Relaxed crystal structures

GaSiO3 (P1), relaxed in r2SCAN:
{"group": "P1", "cell": {"a": 6.29, "b": 5.32, "c": 4.862, "alpha": 103.67, "beta": 100.58, "gamma": 102.53}, "sites": [["Ga", "1a", 0.4457, 0.5369, 0.2167], ["Ga", "1a", 0.5698, 0.4186, 0.7776], ["Si", "1a", 0.1513, 0.9784, 0.3281], ["Si", "1a", 0.8584, -0.021, 0.7575], ["O", "1a", 0.3429, 0.2675, 0.405], ["O", "1a", 0.6602, 0.6956, 0.5934], ["O", "1a", 0.2441, 0.7303, 0.2117], ["O", "1a", 0.77, 0.2284, 0.7191], ["O", "1a", -0.0714, -0.0239, 0.0955], ["O", "1a", 1.0803, 0.9752, 0.6326]]}
